Relaxed surfaces of VP (P63/mmc)

Miller indices refer to the conventional cell with roughly a = 3.1 Å, c = 6.2 Å. A slab's termination, or an adsorbate's site, needn't be the most stable one. Unless it was free, the lattice is the bulk crystal's, which may come from another functional.

A (0001) slab (12 P and 12 V atoms), relaxed in PBEsol:
24
Lattice="3.0832 0 0 0 5.3403 0 0 0 33.3184" pbc="T T F"
P 1.542 0.963 7.339
V 0 0.009 8.868
V 1.542 2.635 8.888
P 0 1.783 10.376
P 1.542 4.432 10.394
V 1.542 2.669 11.98
V 0 5.334 11.968
P 1.542 0.886 13.533
P 0 3.558 13.53
V 1.542 2.662 15.097
V 0 5.337 15.095
P 0 1.775 16.66
P 1.542 4.445 16.659
V 1.542 2.667 18.223
V 0 5.333 18.222
P 1.542 0.887 19.788
P 0 3.556 19.786
V 0 5.34 21.339
V 1.542 2.664 21.35
P 0 1.761 22.924
P 1.542 4.453 22.942
V 0 5.305 24.43
V 1.542 2.679 24.45
P 0 3.633 25.98

A (10-12) slab (14 P and 14 V atoms), relaxed in PBEsol:
28
Lattice="3.0832 0 0 0 8.2229 0 0 0 27.4193" pbc="T T F"
P 1.542 0.583 7.235
V 0 2.303 7.751
P 1.542 4.159 7.784
V 1.542 6.478 7.767
P 0 7.069 9.308
V 1.542 0.632 9.649
V 0 4.736 9.612
P 0 2.39 10.003
P 1.542 5.367 11.325
V 1.542 3.033 11.686
V 0 7.134 11.687
P 1.542 0.683 12.017
P 0 3.631 13.372
V 0 1.286 13.71
V 1.542 5.398 13.71
P 0 7.164 14.047
P 1.542 1.89 15.403
V 0 3.662 15.732
V 1.542 7.763 15.733
P 1.542 5.429 16.094
P 0 0.183 17.416
V 1.542 1.941 17.77
V 0 6.059 17.808
P 0 3.727 18.111
P 1.542 6.637 19.635
V 0 0.27 19.668
V 1.542 4.318 19.652
P 1.542 1.99 20.185

A (10-10) slab (12 P and 12 V atoms), relaxed in PBEsol:
24
Lattice="3.0832 0 0 0 6.2528 0 0 0 29.691" pbc="T T F"
P 0 4.69 7.269
V 1.542 3.2 8.257
V 1.542 6.179 8.257
P 0 1.563 8.991
P 1.542 4.69 9.986
V 0 0.02 10.846
V 0 3.107 10.846
P 1.542 1.563 11.738
P 0 4.69 12.612
V 1.542 3.128 13.509
V 1.542 6.251 13.509
P 0 1.563 14.398
P 1.542 4.69 15.293
V 0 0.002 16.181
V 0 3.125 16.181
P 1.542 1.563 17.078
P 0 4.69 17.953
V 1.542 3.146 18.845
V 1.542 6.233 18.845
P 0 1.563 19.705
P 1.542 4.69 20.7
V 0 0.074 21.434
V 0 3.053 21.434
P 1.542 1.563 22.422

A (21-35) slab (52 P and 52 V atoms), relaxed in PBEsol:
104
Lattice="8.2229 0 0 3.4683 15.9421 0 0 0 24.7699" pbc="T T F"
P 0.404 1.649 7.311
P 10.211 9.839 7.473
V 2.045 0.037 7.629
P 4.218 0.915 7.763
V 6.526 0.899 7.882
V 8.134 8.954 7.945
P 5.806 8.831 7.96
P 8.859 4.123 8.072
P 10.55 12.129 8.109
V 2.385 2.517 8.224
V 4.066 10.505 8.239
P 4.245 3.932 8.583
V 6.544 3.851 8.573
V 8.301 11.72 8.559
P 5.978 11.874 8.603
P 8.801 6.896 8.786
P 10.561 14.842 8.8
V 2.381 5.405 8.946
V 4.118 13.334 8.961
V 6.478 7.043 9.346
V 8.205 15.038 9.297
P 4.168 6.936 9.401
P 5.891 14.766 9.54
V 0.666 0.427 9.557
V 2.287 8.401 9.638
P 7.086 2.023 9.766
P 8.768 9.967 9.865
V 4.755 1.972 9.974
V 6.435 9.915 10.03
P 2.405 1.878 10.388
V 8.881 3.473 10.412
P 7.103 5.06 10.397
P 4.074 9.803 10.37
P 8.81 13.018 10.397
V 10.574 11.41 10.466
V 4.792 4.979 10.737
V 6.512 12.877 10.793
P 2.435 4.871 11.138
V 8.873 6.439 11.181
P 4.14 12.799 11.161
V 10.6 14.393 11.201
P 5.358 0.042 11.275
P 7.074 8 11.312
V 4.725 7.893 11.584
V 6.47 15.886 11.607
P 2.397 7.821 11.939
P 4.139 15.784 11.932
V 7.127 1.433 12.043
P 5.375 3.03 12.011
V 8.844 9.377 12.084
P 7.084 10.969 12.067
V 3.038 2.941 12.373
V 4.737 10.871 12.397
P 0.691 2.844 12.703
V 7.154 4.436 12.686
V 8.872 12.38 12.727
P 5.379 5.991 12.831
P 2.4 10.782 12.759
P 7.104 13.971 12.838
V 3.05 5.92 13.186
V 4.774 13.869 13.163
P 8.924 5.812 13.458
P 10.64 13.771 13.495
P 3.636 1.014 13.609
V 7.125 7.373 13.589
P 5.34 8.942 13.632
V 8.867 15.362 13.569
V 1.263 0.935 13.977
V 2.983 8.833 14.033
V 5.424 2.403 14.304
P 7.188 0.794 14.373
P 3.701 4.009 14.4
P 8.895 8.753 14.373
V 7.117 10.339 14.358
P 5.37 11.935 14.382
V 1.34 3.898 14.74
V 3.02 11.841 14.796
P 7.23 3.845 14.904
P 8.912 11.789 15.004
V 5.488 5.412 15.132
V 7.109 13.385 15.213
P 5.352 14.989 15.23
V 9.52 6.769 15.424
P 3.608 6.876 15.369
V 11.261 14.717 15.473
V 3.657 0.479 15.808
V 5.394 8.407 15.824
P 7.197 6.917 15.984
P 8.906 14.913 15.969
P 1.797 1.938 16.167
V 7.698 2.093 16.211
P 3.53 9.88 16.187
V 9.454 9.962 16.197
V 3.709 3.307 16.53
V 5.391 11.295 16.546
P 5.448 1.684 16.661
P 7.139 9.69 16.698
V 7.864 4.858 16.825
P 1.969 4.982 16.81
V 9.472 12.913 16.888
P 3.557 12.897 17.007
V 5.73 13.776 17.14
P 5.787 3.974 17.297
P 7.371 12.163 17.458

A (21-35) slab (26 P and 26 V atoms), relaxed in PBEsol with the first 20 atoms held:
52
Lattice="8.1575 0 0 -1.748 8.035 0 0 0 24.4427" pbc="T T F"
P 5.244 0.058 10.422
V 2.331 6.031 10.487
P 1.165 3.97 10.552
V 1.748 1.697 10.88
P 0.583 7.459 11.207
P 6.409 3.336 11.338
V -0.583 5.397 11.272
V 6.992 1.063 11.665
P 5.827 6.825 11.992
P 3.496 2.702 12.123
V 4.661 4.764 12.058
V 4.079 0.429 12.45
V 1.748 4.13 12.843
P 2.913 6.191 12.778
P 0.583 2.068 12.909
V -0.583 7.83 13.236
V 6.992 3.496 13.628
P 0 5.558 13.563
P 5.827 1.434 13.694
V 4.661 7.197 14.021
P 0.937 2.178 7.423
P 4.537 6.505 7.363
V 7.43 0.529 7.551
P 5.739 2.039 7.888
V 5.344 4.333 7.903
P 1.774 5.896 8.127
V 2.9 7.925 8.264
V 2.275 3.608 8.625
P 2.834 1.348 8.731
P -0.961 5.23 8.867
V 0.076 7.291 9.003
V -0.582 2.901 9.31
P 0.034 0.65 9.667
P 4.082 4.611 9.737
V 5.304 6.672 9.652
V 4.614 2.359 10.038
V 4.091 2.844 14.436
P 5.241 4.945 14.376
P 2.864 0.855 14.493
V 1.731 6.58 14.898
V 1.06 2.29 15.115
P 2.313 4.262 15.104
P 0.049 0.164 15.377
V -1.115 5.963 15.484
V 6.409 1.618 15.86
P -0.662 3.674 16.087
P 3.623 7.503 16.248
V 3.981 5.202 16.254
V 3.663 0.958 16.591
P 4.728 3.009 16.775
V 1.105 5.098 16.813
P 0.332 7.238 16.823

A (30-31) slab (24 P and 24 V atoms), relaxed in PBEsol with the first 19 atoms held:
48
Lattice="3.0832 0 0 1.5416 18.9475 0 0 0 25.5747" pbc="T T F"
P 1.542 10.206 10.805
V 3.083 5.438 11.025
P 1.542 0.67 11.245
V 3.083 8.533 11.466
P 1.542 16.396 11.686
V 3.083 11.628 11.906
P 1.542 6.86 12.126
V 3.083 14.723 12.347
P 3.083 3.639 12.567
V 3.083 17.819 12.787
P 1.542 13.05 13.008
V 1.542 1.966 13.228
P 3.083 9.83 13.448
V 1.542 5.062 13.669
P 3.083 0.293 13.889
V 1.542 8.157 14.109
P 3.083 16.02 14.329
V 1.542 11.252 14.55
P 3.083 6.484 14.77
P 3.083 4.393 7.264
V 3.083 18.565 7.712
V 1.542 2.786 8.048
P 3.083 10.578 8.127
P 3.083 1.061 8.525
V 1.542 5.725 8.457
V 1.542 8.962 8.895
P 3.083 16.703 8.955
V 1.542 11.918 9.315
P 3.083 7.243 9.412
V 1.542 15.121 9.822
P 1.542 4.007 9.967
V 1.542 18.2 10.102
P 3.083 13.416 10.293
V 3.083 2.328 10.609
V 1.542 14.375 14.978
P 1.542 3.249 15.294
V 1.542 17.439 15.445
P 3.083 12.694 15.6
V 3.083 1.497 15.807
P 1.542 9.446 16.168
V 3.083 4.763 16.262
P 3.083 18.856 16.542
V 3.083 7.723 16.678
V 3.083 10.98 17.111
P 1.542 15.616 17.05
P 1.542 6.108 17.448
V 3.083 13.917 17.53
P 1.542 12.294 18.319

A (20-23) slab (40 P and 40 V atoms), relaxed in PBEsol:
80
Lattice="3.0832 0 0 0 29.7024 0 0 0 25.8022" pbc="T T F"
V 0 29.524 7.487
P 1.542 8.959 7.726
P 0 23.732 7.726
P 0 27.309 7.773
P 1.542 12.524 7.905
V 0 10.764 7.974
V 1.542 25.495 7.992
V 1.542 6.732 8.588
V 0 21.533 8.604
P 1.542 0.867 8.78
P 0 15.678 8.791
P 1.542 4.44 8.902
P 0 19.249 8.906
V 0 2.611 9.111
V 1.542 17.405 9.096
V 0 13.352 9.499
V 1.542 28.23 9.453
P 0 7.519 10.038
P 1.542 22.35 10.04
V 1.542 9.316 10.118
V 0 24.163 10.109
P 0 11.085 10.221
P 1.542 25.955 10.197
V 0 5.261 10.645
V 1.542 20.079 10.632
P 1.542 14.207 11.07
P 0 29.085 11.069
V 1.542 1.175 11.223
V 0 16.003 11.188
P 0 2.984 11.326
P 1.542 17.805 11.316
V 1.542 11.957 11.788
V 0 26.827 11.766
P 0 20.945 12.245
P 1.542 6.098 12.262
V 0 7.89 12.401
P 1.542 9.686 12.448
V 1.542 22.741 12.397
P 0 24.55 12.451
V 1.542 3.829 12.911
V 0 18.672 12.891
P 0 12.815 13.354
V 1.542 14.611 13.402
P 1.542 27.653 13.351
V 0 29.463 13.406
P 0 16.404 13.54
P 1.542 1.556 13.557
V 0 10.544 14.015
V 1.542 25.376 14.037
P 0 4.697 14.486
P 1.542 19.517 14.476
V 1.542 6.499 14.615
V 0 21.326 14.579
P 0 8.295 14.732
P 1.542 23.119 14.733
V 0 2.422 15.17
V 1.542 17.24 15.157
P 1.542 11.416 15.582
P 0 26.249 15.605
V 0 13.185 15.685
V 1.542 28.041 15.693
P 0 0.151 15.762
P 1.542 14.982 15.764
V 1.542 9.15 16.304
V 0 23.974 16.35
V 0 5.097 16.706
V 1.542 19.89 16.692
P 1.542 3.253 16.897
P 0 18.061 16.9
P 1.542 6.823 17.012
P 0 21.634 17.022
V 1.542 0.969 17.198
V 0 15.769 17.214
V 1.542 11.737 17.828
V 0 26.708 17.811
P 0 9.977 17.897
P 1.542 24.894 18.029
P 0 13.542 18.077
P 1.542 28.472 18.077
V 1.542 22.68 18.315

A (20-23) slab (20 P and 20 V atoms), relaxed in PBEsol with the first 16 atoms held:
40
Lattice="3.0832 0 0 1.5416 14.8512 0 0 0 25.3338" pbc="T T F"
P 1.542 6.101 10.653
V 3.083 7.898 10.746
P 1.542 9.694 10.84
V 1.542 3.825 11.308
P 3.083 12.807 11.777
V 1.542 14.603 11.871
P 1.542 1.549 11.964
V 3.083 10.53 12.433
P 3.083 4.661 12.901
V 1.542 6.458 12.995
P 3.083 8.254 13.088
V 3.083 2.385 13.557
P 1.542 11.367 14.025
V 3.083 13.163 14.119
P 3.083 0.108 14.213
V 1.542 9.09 14.681
P 1.542 0.851 7.235
V 3.083 2.658 7.5
P 1.542 4.422 7.467
V 3.083 13.458 8.071
P 3.083 7.575 8.347
P 3.083 11.163 8.41
V 1.542 9.311 8.621
V 3.083 5.249 9.061
P 1.542 14.238 9.524
V 1.542 1.197 9.626
P 3.083 2.967 9.744
V 1.542 11.974 10.143
P 1.542 3.242 15.133
V 3.083 5.034 15.244
P 1.542 6.844 15.331
V 1.542 0.959 15.835
V 1.542 11.75 16.238
P 3.083 9.931 16.429
P 3.083 13.499 16.546
V 3.083 7.652 16.766
V 1.542 3.684 17.344
P 3.083 1.868 17.511
P 3.083 5.444 17.634
V 1.542 14.516 17.861

A (20-21) slab (32 P and 32 V atoms), relaxed in PBEsol:
64
Lattice="3.0832 0 0 0 25.575 0 0 0 25.0052" pbc="T T F"
P 1.542 5.255 7.24
P 0 17.54 7.361
P 1.542 1.884 7.643
V 0 3.543 7.833
V 1.542 15.873 8.054
P 0 14.144 8.422
P 0 23.724 8.481
V 0 0.538 8.564
V 1.542 18.781 8.643
V 0 6.235 8.722
P 1.542 10.929 8.724
V 1.542 22.053 9.309
V 0 9.317 9.369
P 0 20.278 9.662
P 1.542 7.581 9.834
V 0 12.233 9.94
P 0 4.3 9.981
V 1.542 24.843 10.016
P 1.542 16.987 10.053
V 1.542 2.453 10.253
V 0 15.262 10.553
P 0 0.765 10.991
P 1.542 13.572 11.109
V 1.542 5.636 11.242
V 0 18.371 11.19
P 0 10.327 11.398
P 1.542 23.015 11.37
V 0 21.34 11.839
V 1.542 8.632 11.946
P 1.542 19.657 12.413
P 1.542 3.611 12.463
P 0 6.946 12.542
V 1.542 11.69 12.528
V 0 24.442 12.477
P 0 16.475 12.592
V 0 1.926 13.06
V 1.542 14.792 13.167
P 1.542 0.23 13.608
P 0 13.118 13.635
V 0 4.922 13.763
V 1.542 17.762 13.815
P 0 22.56 13.896
P 1.542 9.792 14.014
V 1.542 20.87 14.453
V 0 8.104 14.752
P 1.542 6.257 15.024
V 0 11.289 14.989
P 0 19.145 14.953
V 1.542 23.899 15.065
P 0 2.976 15.171
P 1.542 15.854 15.343
V 1.542 1.241 15.636
V 0 14.079 15.697
V 1.542 4.322 16.283
P 0 25.203 16.282
V 1.542 10.019 16.441
V 0 17.351 16.362
P 1.542 12.408 16.524
P 1.542 21.988 16.584
V 0 20.259 16.951
V 1.542 7.014 17.172
P 0 8.673 17.362
P 1.542 18.592 17.644
P 0 5.302 17.765

A (30-34) slab (28 P and 28 V atoms), relaxed in PBEsol:
56
Lattice="3.0832 0 0 0 21.586 0 0 0 24.6151" pbc="T T F"
P 1.542 4.443 7.246
P 1.542 0.887 7.264
V 0 2.693 7.417
P 0 11.044 7.636
V 0 13.264 7.77
P 0 7.568 7.934
V 1.542 9.303 8.12
V 1.542 20.318 8.258
P 1.542 18.072 8.73
V 0 5.33 8.806
P 1.542 14.598 8.775
V 0 16.28 9.065
V 1.542 12.156 9.362
V 1.542 1.365 9.642
P 0 3.125 9.647
P 0 21.16 9.675
P 1.542 6.286 10.309
V 0 8.086 10.295
P 1.542 9.897 10.302
V 0 18.954 10.429
P 0 13.104 11.053
V 1.542 4.089 11.158
V 1.542 14.905 11.239
P 0 16.723 11.266
V 0 10.849 11.822
P 1.542 1.864 11.948
V 0 0.072 12.01
P 1.542 19.862 11.993
V 1.542 6.832 12.605
P 0 8.628 12.622
P 0 5.04 12.667
V 1.542 17.641 12.794
P 1.542 11.767 13.349
V 0 13.585 13.377
V 0 2.815 13.458
P 1.542 15.385 13.562
V 1.542 9.536 14.187
P 0 0.618 14.306
P 0 18.593 14.313
V 1.542 20.404 14.32
P 1.542 7.33 14.94
P 1.542 3.779 14.968
V 0 5.539 14.973
V 0 16.334 15.253
V 1.542 12.209 15.55
V 1.542 1.574 15.809
P 0 13.891 15.84
P 0 10.418 15.885
V 0 8.171 16.357
V 0 19.186 16.495
P 1.542 20.922 16.681
V 1.542 15.226 16.845
P 1.542 17.446 16.979
V 1.542 4.211 17.198
P 0 2.461 17.369
P 0 6.017 17.351

A (20-21) slab (16 P and 16 V atoms), relaxed in PBEsol with the first 12 atoms held:
32
Lattice="3.0832 0 0 1.5416 12.7875 0 0 0 24.8964" pbc="T T F"
V 1.542 2.5 10.544
P 3.083 0.785 11.088
V 1.542 5.557 11.197
P 3.083 10.329 11.306
V 1.542 8.615 11.85
P 3.083 6.9 12.394
V 1.542 11.672 12.503
P 1.542 3.657 12.611
V 3.083 1.942 13.155
P 1.542 0.228 13.699
V 3.083 5 13.808
P 1.542 9.772 13.917
P 1.542 4.775 7.361
V 1.542 12.765 7.484
V 3.083 3.12 8.034
P 1.542 1.364 8.394
V 3.083 6.019 8.647
P 1.542 10.824 8.601
V 3.083 9.186 9.359
P 1.542 7.453 9.712
V 3.083 12.24 9.847
P 3.083 4.209 10.035
V 3.083 8.085 14.452
P 1.542 6.364 14.955
V 3.083 11.111 15.129
P 3.083 3.082 15.305
V 1.542 1.298 15.695
V 1.542 4.551 16.348
P 1.542 12.45 16.322
P 3.083 9.179 16.603
V 1.542 7.451 16.964
P 3.083 5.779 17.647
